Relaxed surfaces of Al13Ta2Hf2SiNa (P4/nmm)

Miller indices refer to the conventional cell with roughly a = 3.9 Å, c = 42.2 Å. A slab's termination, or an adsorbate's site, needn't be the most stable one. Unless it was free, the lattice is the bulk crystal's, which may come from another functional.

A (001) slab (26 Al, 4 Hf, 2 Na, 2 Si and 4 Ta atoms), relaxed in r2SCAN:
38
Lattice="3.8904 0 0 0 3.8904 0 0 0 55.217" pbc="T T F"
Na 0.973 0.973 7.528
Si 2.918 2.918 8.638
Al 2.918 0.973 10.294
Al 0.973 2.918 10.294
Hf 0.973 0.973 12.47
Al 2.918 2.918 12.612
Al 2.918 0.973 14.71
Al 0.973 2.918 14.71
Al 0.973 0.973 16.874
Hf 2.918 2.918 16.923
Al 2.918 0.973 19.129
Al 0.973 2.918 19.129
Al 2.918 2.918 21.211
Ta 0.973 0.973 21.263
Al 2.918 0.973 23.372
Al 0.973 2.918 23.372
Al 0.973 0.973 25.485
Ta 2.918 2.918 25.494
Al 2.918 0.973 27.609
Al 0.973 2.918 27.609
Ta 0.973 0.973 29.724
Al 2.918 2.918 29.732
Al 2.918 0.973 31.845
Al 0.973 2.918 31.845
Al 0.973 0.973 34.006
Ta 2.918 2.918 33.954
Al 2.918 0.973 36.088
Al 0.973 2.918 36.088
Hf 0.973 0.973 38.294
Al 2.918 2.918 38.343
Al 2.918 0.973 40.507
Al 0.973 2.918 40.507
Al 0.973 0.973 42.605
Hf 2.918 2.918 42.747
Al 2.918 0.973 44.923
Al 0.973 2.918 44.923
Si 0.973 0.973 46.579
Na 2.918 2.918 47.689

A (112) slab (104 Al, 16 Hf, 8 Na, 8 Si and 16 Ta atoms), relaxed in r2SCAN:
152
Lattice="5.5019 0 0 0 42.636 0 0 0 25.6456" pbc="T T F"
Na 0 23.653 6.434
Si 2.751 25.468 7.533
Al 0 1.24 7.685
Al 2.751 27.918 7.708
Al 1.398 33.184 7.672
Al 4.104 33.184 7.672
Al 1.402 11.98 7.82
Al 4.1 11.98 7.82
Ta 2.751 1.25 7.926
Hf 0 26.456 8.155
Al 2.751 5.438 8.256
Al 1.366 37.387 8.291
Al 4.136 37.387 8.291
Al 1.322 16.316 8.352
Al 4.18 16.316 8.352
Ta 0 5.365 8.469
Hf 2.751 30.788 8.619
Al 0 31.064 8.58
Al 0 9.827 8.712
Hf 2.751 9.663 8.841
Al 1.438 41.686 8.815
Al 4.064 41.686 8.815
Al 2.751 14.053 9.045
Al 2.751 35.146 9.061
Al 1.319 24.125 9.168
Al 4.183 24.125 9.168
Ta 0 35.082 9.202
Al 1.376 3.147 9.339
Al 4.126 3.147 9.339
Hf 0 14.022 9.328
Si 2.751 17.937 9.605
Al 0 39.427 9.565
Na 0 19.038 9.778
Al 1.317 28.5 9.776
Al 4.185 28.5 9.776
Ta 2.751 39.303 9.8
Al 1.364 7.292 9.85
Al 4.138 7.292 9.85
Na 2.751 21.107 10.012
Si 0 22.206 10.105
Al 1.401 32.81 10.33
Al 4.101 32.81 10.33
Ta 0 0.857 10.538
Al 2.751 0.897 10.53
Al 1.397 11.692 10.483
Al 4.105 11.692 10.483
Hf 2.751 26.102 10.608
Al 0 26.176 10.844
Al 1.375 37.026 10.882
Al 4.126 37.026 10.882
Al 1.384 16.05 11.017
Al 4.117 16.05 11.017
Ta 2.751 5.049 11.097
Al 0 5.066 11.063
Hf 0 30.446 11.361
Al 2.751 30.461 11.368
Hf 0 9.336 11.541
Al 2.751 9.308 11.54
Al 1.363 41.237 11.482
Al 4.139 41.237 11.482
Al 1.367 23.751 11.864
Al 4.135 23.751 11.864
Al 0 34.72 11.893
Ta 2.751 34.738 11.906
Al 1.376 2.788 12.086
Al 4.126 2.788 12.086
Al 0 13.617 12.124
Hf 2.751 13.763 12.082
Ta 0 38.951 12.443
Al 1.382 28.085 12.455
Al 4.12 28.085 12.455
Al 2.751 38.955 12.464
Al 1.38 6.989 12.609
Al 4.122 6.989 12.609
Si 0 17.528 12.609
Na 2.751 18.676 12.731
Na 0 20.766 12.915
Si 2.751 21.913 13.036
Al 1.371 32.452 13.036
Al 4.13 32.452 13.036
Al 0 0.486 13.182
Ta 2.751 0.49 13.203
Al 1.369 11.356 13.191
Al 4.133 11.356 13.191
Al 2.751 25.824 13.522
Hf 0 25.678 13.563
Al 1.375 36.653 13.559
Al 4.126 36.653 13.559
Ta 0 4.703 13.74
Al 2.751 4.721 13.752
Al 1.384 15.69 13.781
Al 4.118 15.69 13.781
Al 0 30.133 14.105
Hf 2.751 30.105 14.105
Al 1.388 40.84 14.163
Al 4.114 40.84 14.163
Al 0 8.98 14.278
Hf 2.751 8.995 14.285
Ta 0 34.392 14.548
Al 1.367 23.391 14.628
Al 4.135 23.391 14.628
Al 2.751 34.376 14.583
Al 1.375 2.415 14.764
Al 4.126 2.415 14.764
Al 2.751 13.265 14.801
Hf 0 13.339 15.037
Al 0 38.544 15.115
Ta 2.751 38.584 15.108
Al 1.354 27.749 15.163
Al 4.148 27.749 15.163
Al 1.35 6.631 15.316
Al 4.152 6.631 15.316
Si 2.751 17.236 15.541
Na 0 18.334 15.634
Ta 0 0.139 15.845
Al 1.387 32.149 15.795
Al 4.115 32.149 15.795
Al 1.434 10.941 15.87
Al 4.068 10.941 15.87
Na 2.751 20.403 15.868
Si 0 21.504 16.041
Al 2.751 0.014 16.081
Hf 2.751 25.419 16.318
Al 1.375 36.294 16.307
Al 4.126 36.294 16.307
Ta 2.751 4.36 16.444
Al 1.432 15.316 16.478
Al 4.07 15.316 16.478
Al 0 4.295 16.585
Al 0 25.388 16.601
Hf 0 29.778 16.804
Al 1.313 40.391 16.83
Al 4.189 40.391 16.83
Al 2.751 29.615 16.933
Hf 0 8.653 17.026
Al 2.751 8.377 17.065
Ta 2.751 34.076 17.177
Al 1.429 23.125 17.294
Al 4.073 23.125 17.294
Al 1.385 2.054 17.354
Al 4.117 2.054 17.354
Al 0 34.003 17.389
Hf 2.751 12.985 17.49
Ta 0 38.191 17.72
Al 1.349 27.461 17.826
Al 4.152 27.461 17.826
Al 0 11.523 17.938
Al 1.353 6.257 17.973
Al 4.149 6.257 17.973
Al 2.751 38.201 17.96
Si 0 13.973 18.112
Na 2.751 15.788 19.212

A (113) slab (104 Al, 16 Hf, 8 Na, 8 Si and 16 Ta atoms), relaxed in r2SCAN:
152
Lattice="5.5019 0 0 2.7509 43.0774 0 0 0 25.4565" pbc="T T F"
Al 5.502 12.954 6.862
Si 5.502 15.257 7.535
Al 5.502 0.673 7.702
Hf 2.751 14.043 7.68
Al 2.751 30.454 7.733
Al 1.374 7.098 7.794
Al 4.128 7.098 7.794
Ta 2.751 0.683 7.954
Al 4.169 24.089 8.011
Al 6.834 24.089 8.011
Hf 5.502 30.803 7.977
Al 4.134 37.201 8.067
Al 6.87 37.201 8.067
Na 2.751 18.648 8.198
Al 2.751 4.801 8.497
Al 1.429 11.544 8.52
Al 4.073 11.544 8.52
Na 5.502 21.24 8.649
Ta 5.502 4.891 8.733
Si 2.751 22.119 8.655
Al 5.502 34.814 8.668
Al 4.195 41.515 8.745
Al 6.808 41.515 8.745
Al 4.182 28.381 8.864
Al 6.822 28.381 8.864
Ta 2.751 35.006 8.956
Al 5.502 9.199 9.051
Al 1.37 2.54 9.437
Al 4.132 2.54 9.437
Hf 2.751 9.101 9.376
Al 1.445 15.888 9.425
Al 4.057 15.888 9.425
Al 2.751 26.053 9.373
Al 2.751 39.224 9.428
Ta 5.502 39.09 9.62
Hf 5.502 25.892 9.739
Al 4.127 32.678 9.676
Al 6.877 32.678 9.676
Hf 5.502 13.552 10.154
Al 2.751 13.362 10.325
Al 1.373 6.684 10.404
Al 4.129 6.684 10.404
Al 2.751 0.224 10.536
Ta 5.502 0.184 10.521
Al 4.111 23.479 10.632
Al 6.893 23.479 10.632
Al 4.118 36.78 10.639
Al 6.885 36.78 10.639
Hf 2.751 30.224 10.655
Al 5.502 30.215 10.67
Si 2.751 17.394 10.955
Al 1.369 11.067 11.204
Al 4.133 11.067 11.204
Na 5.502 18.398 11.247
Ta 2.751 4.372 11.312
Al 5.502 4.365 11.304
Na 2.751 20.497 11.431
Al 4.114 40.96 11.397
Al 6.89 40.96 11.397
Al 4.111 27.809 11.536
Al 6.892 27.809 11.536
Al 2.751 34.411 11.521
Ta 5.502 34.469 11.534
Si 5.502 21.587 11.669
Al 2.751 8.645 12.104
Hf 5.502 8.653 12.053
Al 1.378 15.351 12.084
Al 4.124 15.351 12.084
Al 1.372 2.047 12.173
Al 4.13 2.047 12.173
Hf 2.751 25.34 12.342
Ta 2.751 38.643 12.28
Al 5.502 38.625 12.287
Al 4.13 32.127 12.393
Al 6.873 32.127 12.393
Al 5.502 25.466 12.507
Al 5.502 12.868 12.949
Al 1.372 6.207 13.063
Al 4.13 6.207 13.063
Hf 2.751 12.995 13.115
Al 2.751 42.787 13.169
Ta 5.502 42.769 13.176
Al 4.13 36.287 13.283
Al 6.873 36.287 13.283
Al 4.124 22.983 13.372
Al 6.88 22.983 13.372
Al 2.751 29.689 13.352
Hf 5.502 29.681 13.404
Si 5.502 16.747 13.787
Al 2.751 3.923 13.936
Ta 5.502 3.865 13.922
Al 1.391 10.525 13.921
Al 4.111 10.525 13.921
Na 2.751 17.837 14.025
Ta 2.751 33.963 14.144
Al 4.139 40.451 14.059
Al 6.865 40.451 14.059
Na 5.502 19.936 14.209
Al 5.502 33.969 14.153
Al 4.133 27.267 14.252
Al 6.871 27.267 14.252
Si 2.751 20.94 14.501
Al 1.383 1.554 14.817
Al 4.118 1.554 14.817
Hf 2.751 8.11 14.801
Al 5.502 8.119 14.787
Al 1.391 14.855 14.824
Al 4.111 14.855 14.824
Al 2.751 38.111 14.92
Ta 5.502 38.15 14.935
Al 2.751 24.972 15.132
Al 4.129 31.65 15.053
Al 6.875 31.65 15.053
Hf 5.502 24.782 15.302
Hf 5.502 12.443 15.717
Al 1.375 5.656 15.78
Al 4.127 5.656 15.78
Ta 2.751 42.322 15.837
Al 1.445 22.446 16.032
Al 4.057 22.446 16.032
Al 4.132 35.794 16.019
Al 6.872 35.794 16.019
Al 5.502 42.187 16.028
Al 2.751 12.281 16.084
Hf 2.751 29.233 16.081
Al 5.502 29.135 16.406
Ta 2.751 3.328 16.5
Al 1.32 9.953 16.592
Al 4.182 9.953 16.592
Ta 5.502 33.443 16.723
Al 4.057 39.897 16.711
Al 6.946 39.897 16.711
Al 5.502 3.52 16.789
Si 2.751 16.215 16.802
Na 5.502 17.094 16.807
Al 4.073 26.79 16.936
Al 6.931 26.79 16.936
Al 2.751 33.534 16.959
Na 2.751 19.687 17.258
Al 1.368 1.134 17.389
Al 4.134 1.134 17.389
Al 1.332 14.246 17.446
Al 4.169 14.246 17.446
Hf 5.502 7.531 17.48
Ta 2.751 37.651 17.502
Al 2.751 7.881 17.724
Al 4.128 31.236 17.662
Al 6.876 31.236 17.662
Hf 2.751 24.292 17.777
Al 5.502 37.661 17.755
Si 5.502 23.077 17.922
Al 5.502 25.38 18.595

A (112) slab (104 Al, 16 Hf, 8 Na, 8 Si and 16 Ta atoms), relaxed in r2SCAN:
152
Lattice="5.5019 0 0 0 42.636 0 0 0 25.9536" pbc="T T F"
Al 2.77 13.061 7.443
Al 5.474 30.498 7.421
Hf 2.722 30.848 7.637
Al 0.846 41.285 7.927
Si 2.769 15.401 7.972
Al 1.396 24.17 8.023
Al 4.06 24.169 8.023
Al 2.701 34.862 8.061
Al 4.141 2.978 8.236
Hf 0.02 14.191 8.187
Al 1.39 3.004 8.251
Ta 5.446 34.986 8.319
Na 5.488 18.812 8.457
Al 5.385 38.827 8.491
Al 1.403 28.486 8.65
Al 1.406 7.274 8.671
Al 4.142 7.271 8.67
Al 4.045 28.486 8.65
Na 2.73 21.363 8.813
Si 5.48 22.235 8.759
Ta 2.619 39.235 8.799
Al 2.761 0.685 8.994
Al 1.344 11.733 9.164
Al 4.198 11.733 9.163
Al 1.333 32.794 9.228
Al 4.087 32.794 9.234
Ta 0.034 0.827 9.282
Al 5.478 26.194 9.284
Al 0.022 5.053 9.492
Ta 2.773 4.991 9.651
Hf 2.727 26.058 9.659
Al 1.336 36.926 9.677
Al 4.033 36.913 9.706
Al 2.772 9.407 9.787
Al 1.324 16.126 9.831
Al 4.213 16.122 9.833
Al 4.177 41.147 10.107
Hf 0.022 9.353 10.163
Al 2.722 30.406 10.363
Hf 5.472 30.422 10.35
Al 1.452 41.17 10.425
Hf 2.77 13.833 10.684
Al 1.34 23.7 10.674
Al 4.122 23.702 10.674
Al 1.405 2.741 10.843
Al 4.155 2.746 10.841
Al 0.019 13.654 10.865
Ta 2.718 34.699 10.941
Al 5.469 34.657 10.911
Al 1.389 6.978 11.282
Al 4.16 6.979 11.283
Si 0.014 17.705 11.281
Al 1.334 28.067 11.354
Al 4.118 28.066 11.355
Al 2.744 38.858 11.387
Ta 5.497 38.905 11.371
Na 2.761 18.709 11.527
Na 5.491 20.789 11.624
Si 2.735 21.873 11.808
Al 0.014 0.479 11.916
Ta 2.767 0.486 11.886
Al 1.405 11.411 11.866
Al 4.142 11.412 11.866
Al 1.354 32.426 11.969
Al 4.092 32.426 11.971
Hf 5.481 25.648 12.28
Ta 0.025 4.706 12.373
Al 2.777 4.74 12.351
Al 2.73 25.786 12.444
Al 1.351 36.649 12.438
Al 4.107 36.643 12.444
Al 1.39 15.731 12.515
Al 4.147 15.731 12.515
Hf 2.777 9.038 12.825
Al 0.025 9.032 12.892
Al 4.126 40.867 12.886
Hf 2.725 30.048 13.128
Al 5.477 30.054 13.062
Al 1.375 40.856 13.068
Al 1.355 23.355 13.438
Al 4.111 23.355 13.439
Al 1.395 2.443 13.51
Al 4.151 2.437 13.516
Al 2.771 13.3 13.51
Al 2.725 34.346 13.603
Ta 5.477 34.38 13.58
Hf 0.021 13.438 13.673
Al 1.41 6.66 13.983
Al 4.148 6.661 13.984
Al 5.488 38.607 14.037
Si 2.767 17.213 14.145
Al 1.36 27.675 14.088
Al 4.097 27.675 14.088
Ta 2.735 38.6 14.068
Na 0.011 18.297 14.329
Na 2.741 20.377 14.427
Ta 0.005 0.181 14.583
Al 2.757 0.228 14.567
Al 1.384 11.02 14.598
Al 4.168 11.019 14.6
Si 5.488 21.381 14.673
Al 1.341 32.107 14.671
Al 4.113 32.108 14.672
Al 0.033 4.429 15.042
Ta 2.783 4.387 15.012
Al 5.483 25.433 15.088
Al 1.346 36.34 15.112
Al 4.097 36.346 15.11
Al 1.38 15.384 15.279
Al 4.162 15.386 15.28
Hf 2.732 25.254 15.27
Al 4.05 40.552 15.529
Hf 0.03 8.665 15.603
Al 2.78 8.68 15.59
Hf 5.48 29.733 15.791
Al 1.325 40.575 15.846
Al 1.289 22.964 16.121
Al 4.178 22.96 16.123
Al 1.469 2.173 16.248
Al 2.73 29.679 16.167
Al 4.166 2.16 16.277
Hf 2.775 13.028 16.294
Ta 2.729 34.095 16.302
Al 5.479 34.033 16.461
Al 1.415 6.292 16.719
Al 4.169 6.292 16.726
Al 0.024 12.892 16.67
Ta 5.468 38.259 16.671
Al 1.304 27.353 16.79
Al 4.158 27.353 16.79
Al 2.741 38.401 16.96
Na 2.772 17.723 17.141
Si 0.021 16.851 17.195
Ta 2.883 42.487 17.155
Al 1.457 10.6 17.303
Al 4.099 10.6 17.304
Al 1.36 31.816 17.283
Al 4.096 31.812 17.283
Al 0.117 0.259 17.463
Na 0.014 20.274 17.496
Ta 0.056 4.1 17.635
Al 1.361 36.108 17.718
Al 4.112 36.082 17.702
Hf 5.482 24.895 17.766
Al 2.801 4.224 17.893
Al 1.442 14.917 17.93
Al 4.106 14.916 17.931
Si 2.733 23.685 17.981
Al 4.655 40.437 18.026
Hf 2.78 8.238 18.317
Al 0.028 8.588 18.532
Al 2.731 26.025 18.511

A (111) slab (104 Al, 16 Hf, 8 Na, 8 Si and 16 Ta atoms), relaxed in r2SCAN with the first 58 atoms held:
152
Lattice="5.5019 0 0 2.7509 42.3689 0 0 0 25.8169" pbc="T T F"
Al 4.126 37.786 10.931
Al 6.877 37.786 10.931
Si 5.502 18.652 11.064
Na 2.751 19.798 11.139
Al 4.126 42.012 11.206
Al 6.877 42.012 11.206
Na 5.502 21.856 11.273
Si 2.751 23.002 11.347
Al 1.375 3.869 11.481
Al 4.126 3.869 11.481
Hf 5.502 26.817 11.595
Al 2.751 26.965 11.605
Al 1.375 8.102 11.756
Al 4.126 8.102 11.756
Al 5.502 31.213 11.881
Hf 2.751 31.26 11.885
Al 1.375 12.512 12.043
Al 4.126 12.512 12.043
Al 2.751 35.542 12.163
Ta 5.502 35.59 12.166
Al 1.375 16.919 12.33
Al 4.126 16.919 12.33
Ta 2.751 39.812 12.441
Al 5.502 39.806 12.441
Ta 2.751 1.664 12.716
Al 5.502 1.67 12.716
Al 4.126 24.556 12.827
Al 6.877 24.556 12.827
Al 2.751 5.934 12.993
Ta 5.502 5.886 12.99
Al 4.126 28.964 13.113
Al 6.877 28.964 13.113
Hf 2.751 10.215 13.272
Al 5.502 10.263 13.275
Al 4.126 33.373 13.4
Al 6.877 33.373 13.4
Al 2.751 14.511 13.551
Hf 5.502 14.659 13.561
Al 4.126 37.607 13.676
Al 6.877 37.607 13.676
Si 2.751 18.473 13.809
Na 5.502 19.62 13.884
Na 2.751 21.678 14.018
Al 4.126 41.833 13.951
Al 6.877 41.833 13.951
Si 5.502 22.824 14.092
Al 1.375 3.69 14.226
Al 4.126 3.69 14.226
Hf 2.751 26.638 14.341
Al 5.502 26.786 14.35
Al 1.375 7.924 14.501
Al 4.126 7.924 14.501
Al 2.751 31.034 14.627
Hf 5.502 31.082 14.63
Al 1.375 12.334 14.788
Al 4.126 12.334 14.788
Ta 2.751 35.412 14.911
Al 5.502 35.363 14.908
Na 5.502 17.954 6.952
Al 2.751 6.157 7.44
Al 5.502 9.728 7.438
Al 2.751 13.559 7.422
Na 2.751 23.663 7.586
Ta 5.502 6.269 7.702
Si 2.751 16.005 7.742
Al 4.085 29.378 7.679
Al 6.918 29.378 7.679
Hf 2.751 10.552 7.785
Si 5.502 24.985 8.058
Al 4.113 33.739 8.068
Al 6.89 33.739 8.068
Hf 5.502 14.942 8.151
Al 4.126 37.945 8.332
Al 6.878 37.945 8.332
Al 4.126 42.2 8.61
Al 6.877 42.2 8.61
Al 5.502 27.419 8.661
Al 1.311 4.106 8.773
Al 4.191 4.106 8.773
Hf 2.751 26.987 8.833
Al 2.751 31.473 8.863
Al 1.419 8.205 9.029
Al 4.083 8.205 9.029
Hf 5.502 31.458 9.095
Al 1.327 12.603 9.346
Al 4.175 12.603 9.346
Al 5.502 35.753 9.303
Ta 2.751 35.765 9.444
Al 2.751 40.003 9.538
Al 1.325 17.045 9.608
Al 4.177 17.045 9.608
Ta 5.502 39.987 9.69
Al 2.751 1.929 9.782
Ta 5.502 1.832 9.992
Al 4.085 24.794 10.148
Al 6.919 24.794 10.148
Ta 2.751 6.051 10.324
Al 5.502 6.093 10.325
Al 4.105 29.145 10.375
Al 6.899 29.145 10.375
Al 2.751 10.387 10.519
Hf 5.502 10.377 10.489
Hf 2.751 14.809 10.631
Al 4.138 33.544 10.699
Al 6.865 33.544 10.699
Al 5.502 14.704 10.829
Al 1.363 16.72 15.077
Al 4.139 16.72 15.077
Al 2.751 39.62 15.126
Ta 5.502 39.639 15.09
Al 2.751 1.451 15.375
Ta 5.502 1.506 15.366
Al 4.119 24.423 15.599
Al 6.885 24.423 15.599
Ta 2.751 5.716 15.7
Al 5.502 5.643 15.91
Al 4.096 28.779 15.9
Al 6.907 28.779 15.9
Hf 5.502 10.012 16.073
Al 4.123 33.212 16.214
Al 6.881 33.212 16.214
Al 2.751 9.994 16.345
Hf 2.751 14.447 16.342
Al 4.124 37.43 16.484
Al 6.88 37.43 16.484
Al 5.502 14.387 16.628
Al 4.126 41.661 16.723
Al 6.877 41.661 16.723
Si 5.502 18.329 16.81
Al 1.441 3.449 16.912
Al 4.061 3.449 16.912
Na 2.751 19.452 16.965
Hf 5.502 26.564 17.044
Al 1.389 7.702 17.115
Al 4.112 7.702 17.115
Na 5.502 21.565 17.074
Si 2.751 22.765 17.235
Al 2.751 26.698 17.286
Al 1.369 12.143 17.432
Al 4.133 12.143 17.432
Hf 2.751 30.899 17.357
Al 5.502 30.432 17.523
Ta 5.502 35.241 17.489
Al 1.423 16.494 17.739
Al 4.079 16.494 17.739
Al 2.751 35.107 17.732
Ta 2.751 39.497 17.724
Al 5.502 39.449 17.929
Ta 2.751 1.318 17.981
Al 5.502 1.356 18.224
Al 4.18 24.514 18.288
Al 6.824 24.514 18.288

A (113) slab (104 Al, 16 Hf, 8 Na, 8 Si and 16 Ta atoms), relaxed in r2SCAN with the first 58 atoms held:
152
Lattice="5.5019 0 0 2.7509 43.0774 0 0 0 25.7999" pbc="T T F"
Al 2.751 9.743 10.906
Hf 5.502 9.696 10.897
Al 1.375 3.102 11.011
Al 4.126 3.102 11.011
Ta 2.751 39.684 11.145
Al 5.502 39.678 11.144
Hf 2.751 26.376 11.35
Al 4.126 33.176 11.276
Al 6.877 33.176 11.276
Al 5.502 26.521 11.378
Al 5.502 13.921 11.722
Al 1.375 7.266 11.824
Al 4.126 7.266 11.824
Hf 2.751 14.067 11.75
Ta 2.751 0.758 11.955
Al 5.502 0.764 11.956
Al 4.126 37.34 12.089
Al 6.877 37.34 12.089
Al 2.751 30.699 12.194
Hf 5.502 30.746 12.203
Al 4.126 23.977 12.283
Al 6.877 23.977 12.283
Si 5.502 17.818 12.482
Al 1.375 11.604 12.671
Al 4.126 11.604 12.671
Na 2.751 18.946 12.702
Ta 5.502 4.91 12.766
Al 2.751 4.958 12.775
Al 4.126 41.496 12.9
Al 6.877 41.496 12.9
Ta 2.751 35.005 13.034
Al 5.502 34.957 13.025
Na 5.502 20.97 13.098
Al 4.126 28.312 13.129
Al 6.877 28.312 13.129
Si 2.751 22.097 13.318
Al 1.375 15.938 13.517
Al 4.126 15.938 13.517
Hf 2.751 9.169 13.597
Al 5.502 9.216 13.606
Al 1.375 2.575 13.711
Al 4.126 2.575 13.711
Al 2.751 39.151 13.844
Ta 5.502 39.157 13.845
Hf 5.502 25.849 14.05
Al 4.126 32.649 13.976
Al 6.877 32.649 13.976
Al 2.751 25.994 14.078
Al 2.751 13.394 14.422
Al 1.375 6.739 14.524
Al 4.126 6.739 14.524
Hf 5.502 13.54 14.45
Al 2.751 0.237 14.656
Ta 5.502 0.231 14.655
Al 4.126 36.813 14.789
Al 6.877 36.813 14.789
Hf 2.751 30.219 14.903
Al 5.502 30.172 14.894
Na 5.505 23.728 7.027
Al 5.469 35.997 7.585
Si 2.757 25.178 7.707
Al 4.176 29.483 7.774
Al 6.814 29.482 7.776
Ta 2.711 36.031 7.832
Al 3.586 42.294 7.838
Al 5.502 9.858 7.942
Al 1.33 16.63 8.112
Al 4.171 16.63 8.112
Hf 2.751 10.227 8.217
Al 2.645 39.796 8.267
Al 4.122 3.535 8.454
Al 1.374 3.563 8.469
Al 2.746 27.49 8.534
Hf 5.496 26.92 8.624
Al 4.069 33.789 8.63
Al 6.894 33.782 8.623
Ta 5.375 40.186 8.589
Al 2.751 14.232 8.759
Al 2.748 1.174 9.059
Al 1.453 7.813 9.142
Al 4.049 7.81 9.14
Hf 5.502 14.455 9.077
Al 5.493 31.441 9.203
Ta 5.52 1.293 9.342
Si 2.751 18.266 9.339
Al 4.097 37.833 9.355
Al 6.8 37.819 9.379
Hf 2.743 31.296 9.475
Na 5.503 19.393 9.746
Al 4.178 24.545 9.667
Al 6.828 24.546 9.664
Al 5.503 5.544 9.891
Al 1.383 12.11 9.922
Al 4.119 12.109 9.923
Ta 2.751 5.409 10.067
Al 6.915 42.002 10.068
Na 2.752 21.496 10.184
Al 4.188 42.013 10.318
Si 5.504 22.559 10.441
Al 4.151 28.866 10.433
Al 6.847 28.865 10.434
Al 2.739 35.511 10.409
Ta 5.492 35.513 10.422
Al 1.385 16.406 10.781
Al 4.117 16.407 10.781
Al 4.135 23.508 15.019
Al 6.868 23.509 15.018
Ta 2.76 4.402 15.378
Al 5.513 4.404 15.391
Al 4.102 11.049 15.367
Al 1.406 11.05 15.366
Si 2.749 17.356 15.359
Al 6.815 40.98 15.482
Na 5.501 18.42 15.616
Ta 5.501 34.506 15.733
Al 4.088 40.991 15.732
Al 4.134 27.806 15.877
Al 6.869 27.805 15.878
Al 2.75 34.371 15.909
Al 1.425 15.369 16.136
Al 4.075 15.371 16.133
Na 2.75 20.523 16.053
Hf 5.51 8.62 16.325
Al 1.453 2.096 16.421
Al 4.156 2.082 16.444
Si 5.501 21.649 16.461
Ta 2.733 38.622 16.458
Al 2.759 8.474 16.597
Hf 2.751 25.461 16.723
Al 4.204 32.105 16.659
Al 6.8 32.102 16.658
Al 5.505 38.741 16.741
Al 5.502 25.683 17.041
Al 1.358 6.133 17.177
Al 4.184 6.127 17.17
Hf 2.757 12.995 17.176
Ta 5.629 42.807 17.211
Al 5.507 12.425 17.266
Al 4.131 36.381 17.346
Al 6.879 36.352 17.331
Al 0.106 0.119 17.533
Hf 5.502 29.689 17.583
Al 4.081 23.285 17.688
Al 6.923 23.285 17.688
Al 2.751 30.057 17.858
Ta 5.542 3.885 17.968
Al 1.439 10.434 18.024
Al 4.076 10.433 18.026
Al 7.418 40.698 17.962
Si 5.496 14.737 18.093
Al 2.783 3.919 18.215
Na 2.748 16.187 18.773
